Relaxed point defects in InGa7O12 (P-1)

Each is one defect in a periodic cell, named by the atoms that it adds and removes. Nearby atoms may have rearranged, and its site needn't be the most stable one. Unless it was free, the lattice is the bulk crystal's, which may come from another functional.

Cr in place of one Ga atom (CrGa41In6O72, charge +3), loosely relaxed in r2SCAN:
120
Lattice="-5.5299 1.9304 8.0028 -6.7356 5.2293 -8.0212 -10.6785 -7.115 -0.0168" pbc="T T T"
O -16.54 -2.566 -6.978
Ga -12.69 -0.005 -6.39
Ga -10.749 2.721 -6.368
O -14.369 -0.983 -5.899
In -15.754 0.745 -5.772
Ga -17.755 -1.959 -5.709
O -9.171 2.508 -5.448
O -14.872 -3.772 -5.07
O -11.852 3.32 -4.981
O -17.288 -0.382 -4.919
O -9.703 -0.444 -4.88
O -12.417 0.587 -4.497
Ga -13.375 2.264 -4.498
Ga -14.234 -2.146 -4.436
Ga -5.641 2.286 -4.319
O -6.928 3.893 -4.319
Ga -18.42 0.328 -3.668
O -15 1.438 -3.737
O -7.428 1.422 -3.726
Ga -8.599 3.085 -3.73
O -12.624 -2.381 -3.569
Ga -10.885 0.163 -3.64
O -9.641 4.685 -3.532
O -15.36 -1.436 -3.168
O -2.525 1.924 -2.948
O -10.31 1.951 -2.858
O -5.271 2.687 -2.48
Ga -14.917 0.15 -2.378
Ga -7.279 0.141 -2.368
O -12.803 2.668 -2.389
In -16.902 -2.574 -2.318
In -9.283 -2.642 -2.345
O -18.279 -0.842 -2.208
O -10.674 -0.875 -2.14
O -11.193 -3.564 -1.772
O -15.777 3.569 -1.803
O -8.171 3.558 -1.792
Ga -9.227 5.313 -1.752
Ga -12.389 -1.898 -1.691
Cr -11.32 2.554 -1.686
Ga -14.336 -4.593 -1.637
O -21.001 -0.268 -1.539
O -13.307 -0.176 -1.538
O -5.709 -0.212 -1.506
O -16.135 0.692 -1.091
O -8.575 0.705 -1.136
O -13.884 -2.915 -0.983
O -10.916 4.05 -1.049
Ga -11.026 -4.824 -0.398
O -11.305 1.475 -0.438
Ga -15.647 2.327 -0.4
Ga -8.003 2.307 -0.387
O -8.961 -2.057 -0.339
O -16.658 -2.006 -0.312
Ga -9.922 -0.439 -0.301
Ga -17.613 -0.319 -0.315
Ga -2.36 -0.33 -0.26
O -18.859 1.323 -0.269
O -13.621 5.114 -0.336
O -3.579 1.319 -0.194
O -19.377 -1.303 0.144
O -4.09 -1.309 0.232
O -11.709 -1.226 0.206
Ga -20.592 0.386 0.237
O -9.336 -5.12 0.266
Ga -7.266 -2.279 0.321
Ga -13.076 0.307 0.305
Ga -5.317 0.369 0.29
O -13.957 2.031 0.295
O -6.343 2.02 0.318
Ga -14.982 -2.306 0.378
Ga -11.988 4.878 0.421
O -9.143 3.002 0.914
O -12.092 -4.149 0.959
O -16.719 2.983 0.955
O -14.486 -0.674 1.077
O -6.801 -0.663 1.071
O -9.622 0.302 1.433
O -17.293 0.24 1.503
O -1.974 0.209 1.548
Ga -11.625 -2.484 1.624
Ga -8.596 4.651 1.623
Ga -13.59 -5.204 1.671
O -7.125 -3.532 1.701
O -11.752 3.608 1.743
O -14.783 -3.534 1.759
Ga -10.527 1.961 1.783
O -12.216 0.928 2.066
O -4.621 0.898 2.156
Ga -15.716 -0.126 2.345
Ga -8.038 -0.098 2.324
In -13.652 2.625 2.304
In -5.997 2.625 2.316
O -17.686 -2.66 2.48
O -9.989 -2.621 2.459
O -12.76 -1.863 2.939
O -7.587 1.479 3.147
O -13.307 -4.69 3.528
Ga -14.219 -2.975 3.649
Ga -12.126 -0.245 3.574
Ga -4.493 -0.244 3.603
O -10.297 2.485 3.584
O -15.541 -1.371 3.705
O -7.844 -1.356 3.718
O -15.972 -3.835 4.28
Ga -17.276 -2.204 4.319
Ga -9.634 -2.214 4.313
O -10.508 -0.477 4.43
Ga -8.674 2.243 4.418
O -13.266 0.485 4.82
O -5.598 0.394 4.931
O -11.059 -3.295 5.015
O -13.819 -2.547 5.484
In -7.272 -0.584 5.664
Ga -5.167 2.042 5.668
O -8.604 1.079 5.88
Ga -12.207 -2.699 6.331
Ga -10.281 0.051 6.305
O -6.397 2.578 6.949
O -11.734 -1.03 6.987

Cr in place of one Ga atom (CrGa41In6O72, charge +1, atomic moments summing to 1.8 μB), loosely relaxed in r2SCAN:
120
Lattice="-5.5299 1.9304 8.0028 -6.7356 5.2293 -8.0212 -10.6785 -7.115 -0.0168" pbc="T T T"
O -16.483 -2.53 -6.975
Ga -10.73 2.716 -6.386
Ga -12.68 0.014 -6.333
O -13.873 1.691 -6.279
O -14.401 -1.013 -5.924
Ga -17.791 -1.997 -5.68
In -15.752 0.745 -5.732
O -9.116 2.547 -5.536
O -14.899 -3.77 -5.088
O -11.855 3.347 -5.062
O -17.31 -0.406 -4.911
O -9.686 -0.425 -4.907
O -12.413 0.542 -4.486
Ga -14.264 -2.16 -4.425
Ga -5.652 2.236 -4.339
Ga -13.311 2.268 -4.347
O -6.966 3.854 -4.32
O -15.048 1.406 -3.746
O -7.392 1.389 -3.736
Ga -8.712 2.986 -3.701
O -12.663 -2.417 -3.569
Ga -18.439 0.314 -3.649
Ga -10.8 0.285 -3.631
O -9.62 4.712 -3.557
O -15.39 -1.434 -3.169
O -10.169 1.907 -2.991
O -12.902 2.712 -2.513
O -5.251 2.693 -2.514
Ga -7.26 0.133 -2.363
Ga -14.916 0.156 -2.372
In -16.944 -2.592 -2.339
In -9.308 -2.594 -2.336
O -18.354 -0.858 -2.181
O -10.688 -0.88 -2.17
O -11.191 -3.579 -1.79
O -8.148 3.543 -1.786
O -15.797 3.569 -1.785
Ga -14.324 -4.601 -1.669
Ga -12.38 -1.876 -1.709
Ga -11.292 2.528 -1.664
Ga -9.32 5.218 -1.707
O -13.321 -0.19 -1.547
O -5.662 -0.218 -1.537
O -20.997 -0.149 -1.48
O -16.164 0.698 -1.101
O -8.499 0.666 -1.087
O -6.219 -2.958 -0.983
O -13.868 -2.929 -1.002
O -10.819 4.21 -0.999
Ga -11.039 -4.813 -0.408
Ga -15.636 2.322 -0.4
Ga -7.983 2.294 -0.396
O -16.644 -1.992 -0.335
O -8.995 -2.03 -0.317
Ga -17.628 -0.326 -0.323
Ga -9.984 -0.343 -0.304
Ga -2.347 -0.349 -0.292
O -18.941 1.307 -0.25
O -13.565 5.168 -0.32
O -11.207 1.337 -0.232
O -3.556 1.317 -0.219
O -19.406 -1.262 0.181
O -11.726 -1.286 0.19
O -4.066 -1.312 0.206
Cr -20.619 0.362 0.246
O -9.337 -5.176 0.273
Ga -14.948 -2.262 0.345
Ga -12.95 0.382 0.261
Ga -5.298 0.356 0.27
O -6.295 2.027 0.281
O -13.95 2.053 0.279
Ga -7.3 -2.279 0.356
Ga -11.9 4.839 0.355
O -16.736 2.981 0.937
O -9.063 2.971 0.948
O -12.076 -4.161 0.968
O -14.444 -0.629 1.036
O -6.781 -0.656 1.054
O -9.611 0.23 1.503
O -1.951 0.227 1.51
O -17.288 0.257 1.482
Ga -11.637 -2.477 1.621
Ga -8.609 4.631 1.628
Ga -13.59 -5.202 1.661
O -14.77 -3.507 1.733
Ga -10.551 1.915 1.662
O -11.737 3.628 1.748
O -12.247 0.926 2.126
O -4.597 0.905 2.139
Ga -15.679 -0.09 2.312
Ga -8.014 -0.111 2.332
In -13.631 2.639 2.285
In -5.984 2.634 2.276
O -10.031 -2.664 2.485
O -17.676 -2.644 2.455
O -12.763 -1.861 2.95
O -7.532 1.478 3.126
O -13.314 -4.666 3.526
O -10.265 2.462 3.514
Ga -14.224 -2.941 3.639
Ga -4.489 -0.26 3.597
Ga -12.132 -0.237 3.589
O -7.881 -1.36 3.708
O -15.543 -1.342 3.686
O -15.962 -3.805 4.25
Ga -17.279 -2.199 4.293
Ga -9.619 -2.216 4.323
Ga -8.669 2.195 4.382
O -10.534 -0.507 4.455
O -13.262 0.471 4.853
O -5.576 0.453 4.9
O -11.082 -3.304 5.04
O -8.045 3.82 5.026
O -13.845 -2.523 5.494
Ga -5.183 2.078 5.636
In -7.176 -0.685 5.697
O -8.553 1.034 5.848
Ga -12.231 -2.678 6.34
Ga -10.251 0.027 6.309
O -6.379 2.591 6.943

Cr in place of one Ga atom (CrGa41In6O72, charge -1, atomic moments summing to 3.4 μB), loosely relaxed in r2SCAN:
120
Lattice="-5.5299 1.9304 8.0028 -6.7356 5.2293 -8.0212 -10.6785 -7.115 -0.0168" pbc="T T T"
O -16.555 -2.551 -6.981
Ga -10.728 2.719 -6.385
Ga -12.67 0.007 -6.345
O -13.801 1.685 -6.273
O -14.371 -1.002 -5.889
In -15.722 0.745 -5.753
Ga -17.79 -2.012 -5.702
O -9.113 2.562 -5.533
O -14.892 -3.778 -5.061
O -11.859 3.355 -5.067
O -17.304 -0.415 -4.935
O -9.667 -0.434 -4.89
O -12.394 0.533 -4.477
Ga -14.257 -2.155 -4.421
Ga -13.301 2.255 -4.357
Ga -5.676 2.254 -4.341
O -6.978 3.856 -4.306
O -15.042 1.399 -3.754
Ga -18.438 0.278 -3.667
O -7.411 1.391 -3.732
Ga -8.717 2.994 -3.692
O -12.658 -2.423 -3.556
Ga -10.794 0.278 -3.623
O -9.631 4.712 -3.562
O -15.384 -1.446 -3.153
O -10.18 1.914 -2.997
O -2.531 1.901 -2.96
O -12.911 2.704 -2.52
O -5.271 2.686 -2.5
Ga -7.287 0.138 -2.353
Ga -14.913 0.153 -2.377
In -16.952 -2.588 -2.331
In -9.296 -2.611 -2.301
O -18.333 -0.868 -2.188
O -10.687 -0.879 -2.164
O -11.191 -3.579 -1.772
O -15.795 3.555 -1.802
O -8.168 3.56 -1.781
Ga -14.342 -4.592 -1.656
Ga -12.373 -1.88 -1.7
Ga -11.302 2.53 -1.665
Ga -9.346 5.247 -1.705
O -20.965 -0.179 -1.563
O -13.318 -0.192 -1.546
O -5.699 -0.235 -1.513
O -16.15 0.686 -1.095
O -8.522 0.715 -1.093
O -13.875 -2.922 -0.995
O -10.844 4.201 -0.999
Ga -11.026 -4.831 -0.39
Ga -15.634 2.32 -0.41
Ga -7.989 2.326 -0.384
O -16.641 -1.992 -0.325
O -8.945 -1.918 -0.339
Ga -2.358 -0.354 -0.284
Ga -17.636 -0.325 -0.312
Ga -9.995 -0.309 -0.299
O -18.855 1.316 -0.251
O -13.617 5.136 -0.318
O -11.219 1.335 -0.232
O -3.579 1.314 -0.217
O -19.378 -1.285 0.179
O -11.733 -1.29 0.194
O -4.1 -1.308 0.212
Ga -20.594 0.388 0.248
O -9.328 -5.095 0.272
Ga -12.957 0.377 0.265
Ga -5.331 0.372 0.289
O -13.943 2.051 0.269
O -6.29 2.072 0.277
Ga -11.924 4.863 0.35
Ga -14.954 -2.263 0.357
Cr -7.242 -2.25 0.353
O -12.104 -4.16 0.957
O -14.442 -0.631 1.047
O -16.682 2.965 0.969
O -9.073 2.974 0.97
O -6.848 -0.545 1.089
O -17.272 0.242 1.503
O -9.66 0.247 1.527
O -1.982 0.22 1.522
Ga -11.637 -2.488 1.623
Ga -8.612 4.644 1.635
Ga -13.603 -5.203 1.661
O -14.783 -3.506 1.746
Ga -10.576 1.935 1.675
O -11.75 3.625 1.745
O -12.27 0.928 2.131
O -4.613 0.917 2.145
Ga -15.674 -0.098 2.333
In -6.004 2.629 2.3
In -13.647 2.651 2.276
Ga -8.068 -0.09 2.367
O -10.017 -2.659 2.46
O -17.681 -2.641 2.474
O -12.766 -1.866 2.948
O -7.577 1.507 3.146
O -13.314 -4.673 3.517
O -10.3 2.469 3.536
Ga -4.498 -0.253 3.601
Ga -12.14 -0.239 3.59
Ga -14.226 -2.952 3.655
O -7.892 -1.364 3.713
O -15.536 -1.349 3.705
O -15.968 -3.811 4.268
Ga -17.275 -2.207 4.313
Ga -9.623 -2.227 4.308
O -10.531 -0.506 4.439
Ga -8.703 2.212 4.409
O -13.26 0.465 4.866
O -5.619 0.456 4.874
O -11.07 -3.336 4.991
O -13.822 -2.524 5.49
In -7.189 -0.688 5.693
Ga -5.153 2.053 5.656
O -8.585 1.033 5.86
Ga -12.202 -2.734 6.323
Ga -10.271 0.007 6.309
O -6.393 2.584 6.937
O -11.686 -1.121 6.996

Cr in place of one Ga atom (CrGa41In6O72, atomic moments summing to 2.7 μB), loosely relaxed in r2SCAN:
120
Lattice="-5.5299 1.9304 8.0028 -6.7356 5.2293 -8.0212 -10.6785 -7.115 -0.0168" pbc="T T T"
O -16.555 -2.551 -6.981
Ga -10.727 2.725 -6.388
Ga -12.677 0.011 -6.347
O -13.864 1.708 -6.272
O -14.363 -0.986 -5.872
Ga -17.784 -2.005 -5.703
In -15.752 0.729 -5.739
O -9.12 2.547 -5.53
O -14.882 -3.778 -5.071
O -11.855 3.352 -5.065
O -17.318 -0.414 -4.908
O -9.672 -0.429 -4.901
O -12.395 0.552 -4.493
Ga -14.257 -2.158 -4.421
Ga -13.311 2.266 -4.357
Ga -5.66 2.251 -4.351
O -6.976 3.855 -4.313
O -15.047 1.403 -3.748
O -7.397 1.389 -3.738
Ga -8.713 2.994 -3.697
O -12.655 -2.425 -3.56
Ga -18.444 0.301 -3.646
Ga -10.794 0.285 -3.633
O -9.628 4.708 -3.558
O -15.38 -1.446 -3.153
O -10.169 1.906 -2.987
O -12.908 2.707 -2.52
O -5.26 2.692 -2.511
Ga -7.265 0.138 -2.365
Ga -14.912 0.152 -2.375
In -16.954 -2.589 -2.34
In -9.304 -2.603 -2.325
O -18.335 -0.865 -2.185
O -10.684 -0.881 -2.171
O -11.189 -3.582 -1.784
O -8.159 3.548 -1.783
Ga -14.33 -4.599 -1.67
Ga -12.374 -1.884 -1.706
Ga -11.299 2.53 -1.665
Ga -9.346 5.248 -1.703
O -20.972 -0.178 -1.542
O -13.316 -0.195 -1.548
O -5.669 -0.212 -1.538
O -16.149 0.692 -1.099
O -8.5 0.675 -1.086
O -13.867 -2.931 -0.998
O -6.222 -2.946 -0.991
O -10.835 4.197 -0.997
Ga -11.018 -4.829 -0.397
Ga -15.637 2.322 -0.404
Ga -7.989 2.306 -0.393
O -16.634 -1.991 -0.335
O -8.987 -2.01 -0.319
Ga -2.339 -0.35 -0.295
Ga -17.632 -0.32 -0.32
Ga -9.985 -0.336 -0.306
O -18.86 1.346 -0.251
O -13.605 5.139 -0.328
O -11.212 1.332 -0.235
O -3.566 1.317 -0.223
O -19.367 -1.281 0.178
O -11.722 -1.29 0.192
O -4.076 -1.307 0.203
O -9.336 -5.118 0.286
Ga -14.947 -2.265 0.348
Cr -20.564 0.379 0.277
Ga -12.95 0.376 0.26
Ga -5.302 0.361 0.27
O -13.952 2.045 0.278
O -6.302 2.031 0.289
Ga -11.916 4.865 0.347
Ga -7.298 -2.28 0.359
O -16.718 2.986 0.943
O -12.092 -4.161 0.955
O -14.435 -0.636 1.041
O -9.065 2.969 0.958
O -6.788 -0.65 1.053
O -9.62 0.236 1.504
O -1.972 0.221 1.514
O -17.267 0.251 1.491
Ga -11.636 -2.489 1.62
Ga -8.605 4.639 1.627
Ga -13.591 -5.206 1.658
O -14.775 -3.509 1.736
Ga -10.561 1.925 1.662
O -11.745 3.624 1.74
O -12.252 0.922 2.127
O -4.604 0.906 2.138
Ga -15.67 -0.095 2.318
Ga -8.023 -0.111 2.331
In -13.63 2.646 2.279
In -5.984 2.629 2.291
O -17.675 -2.651 2.467
O -10.028 -2.665 2.478
O -12.765 -1.864 2.943
O -7.55 1.482 3.118
O -13.31 -4.666 3.515
O -10.277 2.465 3.517
Ga -14.223 -2.949 3.648
Ga -4.493 -0.256 3.602
Ga -12.14 -0.242 3.59
O -7.889 -1.361 3.704
O -15.537 -1.346 3.691
O -15.959 -3.814 4.261
Ga -17.273 -2.211 4.305
Ga -9.626 -2.224 4.316
O -10.539 -0.508 4.45
Ga -8.677 2.199 4.38
O -13.264 0.472 4.855
O -5.61 0.455 4.875
O -11.085 -3.307 5.024
O -8.054 3.822 5.025
O -13.825 -2.508 5.486
In -7.185 -0.686 5.691
Ga -5.147 2.054 5.657
O -8.568 1.034 5.841
O -9.071 -1.665 6.229
Ga -12.219 -2.686 6.346
Ga -10.257 0.03 6.306
O -6.393 2.594 6.922

Cr in place of one Ga atom (CrGa41In6O72, charge +2, atomic moments summing to 0.9 μB), loosely relaxed in r2SCAN:
120
Lattice="-5.5299 1.9304 8.0028 -6.7356 5.2293 -8.0212 -10.6785 -7.115 -0.0168" pbc="T T T"
O -5.871 4.538 -6.953
Ga -12.684 -0.006 -6.367
Ga -10.741 2.713 -6.376
O -14.37 -0.992 -5.886
In -15.754 0.729 -5.751
Ga -17.77 -1.99 -5.699
O -9.167 2.505 -5.454
O -14.88 -3.778 -5.058
O -11.853 3.329 -5.019
O -17.302 -0.406 -4.908
O -9.695 -0.433 -4.876
O -12.408 0.575 -4.492
Ga -13.35 2.265 -4.455
Ga -14.245 -2.154 -4.421
Ga -5.659 2.272 -4.323
O -6.959 3.869 -4.305
Ga -18.433 0.306 -3.651
O -15.009 1.425 -3.737
O -7.431 1.406 -3.721
Ga -8.659 3.042 -3.694
O -12.635 -2.398 -3.563
Ga -10.852 0.223 -3.621
O -9.64 4.689 -3.532
O -15.369 -1.442 -3.153
O -2.526 1.917 -2.951
O -10.289 1.94 -2.865
O -12.821 2.719 -2.469
O -5.272 2.687 -2.483
Ga -14.911 0.148 -2.372
Ga -7.272 0.135 -2.363
In -16.93 -2.581 -2.319
In -9.289 -2.63 -2.335
O -18.313 -0.859 -2.188
O -10.672 -0.882 -2.147
O -11.19 -3.572 -1.771
O -8.17 3.549 -1.778
O -15.782 3.564 -1.799
Ga -12.379 -1.891 -1.695
Cr -11.359 2.52 -1.651
Ga -9.286 5.264 -1.716
Ga -14.338 -4.591 -1.641
O -20.999 -0.256 -1.53
O -13.295 -0.17 -1.547
O -5.696 -0.216 -1.51
O -16.136 0.686 -1.088
O -8.548 0.689 -1.118
O -13.878 -2.913 -0.984
O -10.898 4.071 -1.023
Ga -11.025 -4.828 -0.393
Ga -15.637 2.32 -0.4
Ga -8.005 2.302 -0.381
O -16.653 -2.002 -0.313
O -8.97 -2.041 -0.328
Ga -9.942 -0.405 -0.301
Ga -17.626 -0.322 -0.311
Ga -2.353 -0.34 -0.266
O -18.863 1.324 -0.254
O -11.24 1.418 -0.349
O -13.62 5.12 -0.333
O -3.576 1.319 -0.199
O -19.383 -1.301 0.167
O -4.085 -1.313 0.226
O -11.711 -1.247 0.208
O -9.338 -5.122 0.281
Ga -7.278 -2.285 0.339
Ga -13.025 0.329 0.294
Ga -20.599 0.378 0.253
Ga -5.312 0.364 0.29
O -13.938 2.045 0.279
O -6.335 2.018 0.316
Ga -14.974 -2.289 0.375
Ga -11.966 4.859 0.39
O -16.716 2.975 0.949
O -9.114 2.992 0.942
O -12.095 -4.155 0.96
O -14.468 -0.652 1.065
O -6.798 -0.663 1.069
O -17.284 0.239 1.505
O -1.975 0.21 1.541
O -9.618 0.279 1.462
Ga -11.627 -2.491 1.626
Ga -8.601 4.647 1.637
Ga -13.593 -5.207 1.671
O -7.127 -3.534 1.723
Ga -10.537 1.952 1.747
O -14.781 -3.524 1.756
O -11.754 3.611 1.752
O -12.224 0.923 2.089
O -4.617 0.897 2.157
Ga -15.698 -0.111 2.344
Ga -8.032 -0.103 2.331
In -13.645 2.629 2.298
In -5.991 2.625 2.314
O -17.682 -2.658 2.484
O -10.002 -2.645 2.472
O -12.76 -1.865 2.942
O -7.576 1.48 3.146
O -13.308 -4.683 3.526
Ga -4.494 -0.256 3.609
Ga -12.127 -0.248 3.582
O -10.296 2.475 3.569
Ga -14.218 -2.968 3.653
O -15.536 -1.363 3.704
O -7.858 -1.363 3.713
O -15.965 -3.829 4.28
Ga -17.272 -2.207 4.321
Ga -9.632 -2.226 4.32
O -10.517 -0.495 4.441
Ga -8.678 2.234 4.411
O -13.261 0.475 4.834
O -5.603 0.416 4.914
O -11.067 -3.31 5.023
O -13.818 -2.537 5.491
In -7.245 -0.612 5.669
Ga -5.161 2.044 5.668
O -8.595 1.065 5.869
Ga -12.207 -2.7 6.343
Ga -10.274 0.042 6.309
O -6.397 2.581 6.944
O -11.738 -1.029 7.001

N in place of one O atom (Ga42In6NO71, charge -1), loosely relaxed in r2SCAN:
120
Lattice="-5.5299 1.9304 8.0028 -6.7356 5.2293 -8.0212 -10.6785 -7.115 -0.0168" pbc="T T T"
O -11.214 1.069 -7.057
O -16.559 -2.54 -6.974
Ga -10.724 2.728 -6.387
Ga -12.686 0.014 -6.34
O -14.374 -0.993 -5.879
Ga -17.797 -2.015 -5.69
In -15.756 0.728 -5.723
O -9.112 2.56 -5.541
O -14.885 -3.775 -5.074
O -11.857 3.358 -5.073
O -17.335 -0.416 -4.909
O -9.684 -0.414 -4.895
O -12.405 0.551 -4.491
Ga -14.268 -2.159 -4.415
Ga -5.663 2.237 -4.366
Ga -13.307 2.268 -4.344
O -6.981 3.855 -4.299
O -15.056 1.399 -3.736
O -7.4 1.391 -3.731
Ga -8.722 2.99 -3.696
O -12.674 -2.435 -3.554
Ga -18.453 0.299 -3.637
Ga -10.801 0.297 -3.619
O -9.617 4.724 -3.571
O -15.412 -1.445 -3.169
O -10.181 1.931 -3.01
O -12.888 2.721 -2.53
O -5.262 2.682 -2.523
Ga -14.937 0.143 -2.367
Ga -7.257 0.136 -2.363
In -16.958 -2.603 -2.325
In -9.319 -2.589 -2.306
O -18.338 -0.868 -2.177
O -10.702 -0.903 -2.196
O -11.197 -3.599 -1.79
O -8.167 3.552 -1.777
Ga -14.335 -4.612 -1.679
Ga -12.382 -1.888 -1.694
Ga -9.355 5.25 -1.706
O -20.959 -0.159 -1.565
O -13.356 -0.229 -1.554
Ga -11.296 2.489 -1.603
O -5.65 -0.206 -1.544
O -16.177 0.698 -1.101
O -8.464 0.664 -1.073
O -13.884 -2.947 -1.008
O -6.231 -2.939 -0.974
O -10.851 4.234 -1.022
Ga -11.024 -4.823 -0.391
Ga -15.663 2.322 -0.393
Ga -7.995 2.302 -0.389
O -16.627 -1.982 -0.331
O -9.008 -1.982 -0.307
Ga -2.338 -0.35 -0.3
Ga -17.64 -0.319 -0.308
Ga -10.029 -0.282 -0.289
O -13.603 5.149 -0.326
N -11.201 1.305 -0.189
O -3.563 1.313 -0.225
O -18.871 1.353 -0.238
O -11.754 -1.364 0.179
O -19.375 -1.267 0.186
O -4.071 -1.305 0.201
Ga -12.903 0.426 0.229
O -9.335 -5.092 0.29
Ga -14.929 -2.244 0.346
Ga -20.603 0.396 0.252
Ga -5.303 0.361 0.27
O -6.292 2.036 0.28
O -13.996 2.063 0.293
Ga -7.323 -2.268 0.366
Ga -11.914 4.865 0.35
O -12.101 -4.18 0.966
O -14.419 -0.614 1.032
O -9.025 2.972 0.983
O -6.771 -0.651 1.063
O -1.977 0.218 1.515
O -17.263 0.26 1.497
Ga -11.645 -2.499 1.627
O -9.617 0.18 1.577
Ga -10.585 1.896 1.597
Ga -8.6 4.643 1.631
Ga -13.597 -5.208 1.665
O -14.774 -3.499 1.735
O -7.143 -3.516 1.758
O -11.761 3.658 1.757
O -4.604 0.91 2.141
O -12.297 0.925 2.195
Ga -15.651 -0.081 2.314
Ga -8.008 -0.115 2.347
In -13.63 2.644 2.282
In -5.987 2.641 2.28
O -10.047 -2.686 2.501
O -17.665 -2.634 2.468
O -12.766 -1.878 2.962
O -7.527 1.482 3.125
O -13.318 -4.663 3.523
O -10.275 2.46 3.484
Ga -4.495 -0.258 3.607
Ga -12.15 -0.248 3.608
Ga -14.23 -2.941 3.657
O -7.888 -1.369 3.719
O -15.536 -1.336 3.692
O -15.96 -3.808 4.259
Ga -17.275 -2.206 4.306
Ga -9.629 -2.224 4.325
Ga -8.688 2.188 4.363
O -10.552 -0.521 4.473
O -13.263 0.46 4.89
O -5.616 0.463 4.868
O -11.095 -3.31 5.037
O -8.056 3.809 5.019
O -13.834 -2.501 5.5
Ga -5.148 2.056 5.649
In -7.175 -0.7 5.703
O -8.563 1.03 5.835
O -9.079 -1.666 6.237
Ga -10.255 0.028 6.314
Ga -12.225 -2.675 6.355
O -6.381 2.593 6.929

N in place of one O atom (Ga42In6NO71, charge +1), loosely relaxed in r2SCAN:
120
Lattice="-5.5299 1.9304 8.0028 -6.7356 5.2293 -8.0212 -10.6785 -7.115 -0.0168" pbc="T T T"
O -16.555 -2.552 -6.958
Ga -10.727 2.719 -6.5
Ga -12.695 -0.023 -6.335
O -13.904 1.638 -6.236
O -14.378 -1.012 -5.86
Ga -17.8 -2.02 -5.689
In -15.798 0.692 -5.723
O -9.246 2.533 -5.487
O -14.9 -3.791 -5.046
O -17.335 -0.444 -4.874
O -9.671 -0.43 -4.911
O -12.346 0.627 -4.52
Ga -14.264 -2.176 -4.403
Ga -13.449 2.191 -4.338
Ga -5.675 2.234 -4.334
O -7.016 3.835 -4.303
O -15.092 1.353 -3.707
O -7.42 1.379 -3.737
Ga -8.722 2.972 -3.673
O -12.644 -2.392 -3.559
Ga -18.458 0.29 -3.618
Ga -10.776 0.272 -3.625
O -9.708 4.649 -3.562
O -15.389 -1.483 -3.128
O -10.166 1.893 -2.978
O -12.811 2.783 -2.651
O -5.282 2.669 -2.489
Ga -7.266 0.138 -2.356
In -16.973 -2.607 -2.328
In -9.276 -2.601 -2.29
Ga -14.936 0.102 -2.333
O -18.36 -0.896 -2.174
O -10.658 -0.878 -2.153
O -11.171 -3.562 -1.774
O -8.186 3.539 -1.774
O -15.805 3.551 -1.778
Ga -14.328 -4.578 -1.677
Ga -12.355 -1.874 -1.699
Ga -11.286 2.522 -1.659
Ga -9.368 5.234 -1.689
O -20.975 -0.192 -1.557
O -13.298 -0.175 -1.552
O -5.71 -0.245 -1.471
O -16.169 0.658 -1.071
O -13.854 -2.914 -1
O -8.473 0.665 -1.05
O -10.848 4.19 -0.985
Ga -11.009 -4.816 -0.4
Ga -15.651 2.293 -0.405
Ga -8.003 2.31 -0.371
O -16.643 -2.018 -0.32
O -8.894 -1.964 -0.287
Ga -17.653 -0.353 -0.291
Ga -9.962 -0.336 -0.282
Ga -2.308 -0.335 -0.306
O -13.592 5.139 -0.317
O -18.871 1.324 -0.227
O -11.194 1.331 -0.224
O -3.547 1.334 -0.233
O -19.389 -1.288 0.192
O -11.695 -1.282 0.202
O -4.007 -1.299 0.152
O -9.33 -5.104 0.286
Ga -14.941 -2.254 0.344
Ga -20.605 0.382 0.258
Ga -12.937 0.382 0.266
Ga -5.24 0.378 0.286
O -6.341 1.964 0.336
O -13.944 2.061 0.257
Ga -7.239 -2.323 0.411
Ga -11.907 4.862 0.367
O -16.747 2.975 0.929
O -12.072 -4.15 0.96
O -14.43 -0.621 1.033
O -9.078 2.981 0.972
N -6.393 -0.886 1.448
O -17.269 0.238 1.51
O -9.528 0.242 1.51
O -1.973 0.231 1.514
Ga -11.629 -2.479 1.635
Ga -8.618 4.645 1.65
Ga -13.56 -5.168 1.655
O -14.764 -3.482 1.739
Ga -10.544 1.913 1.686
O -11.765 3.621 1.76
O -12.236 0.923 2.126
O -4.552 0.99 2.142
Ga -15.663 -0.104 2.325
In -13.647 2.652 2.271
In -5.982 2.675 2.286
Ga -7.962 -0.121 2.398
O -10.03 -2.679 2.501
O -17.677 -2.618 2.473
O -5.504 -1.552 2.47
O -12.763 -1.859 2.952
O -7.535 1.51 3.128
O -13.309 -4.662 3.527
O -10.281 2.456 3.539
Ga -12.149 -0.236 3.596
Ga -4.497 -0.138 3.583
Ga -14.216 -2.941 3.663
O -15.521 -1.335 3.71
O -7.928 -1.395 3.759
O -15.955 -3.797 4.262
Ga -17.258 -2.179 4.311
Ga -9.662 -2.23 4.34
Ga -8.662 2.224 4.385
O -10.553 -0.509 4.462
O -13.267 0.48 4.859
O -5.64 0.475 4.859
O -8.044 3.851 5.025
O -11.091 -3.325 5.05
O -13.821 -2.513 5.507
Ga -5.147 2.068 5.648
In -7.189 -0.695 5.715
O -8.559 1.041 5.83
Ga -10.254 0.034 6.298
Ga -12.22 -2.7 6.371
O -17.057 -4.51 6.906
O -11.728 -1.039 7.032
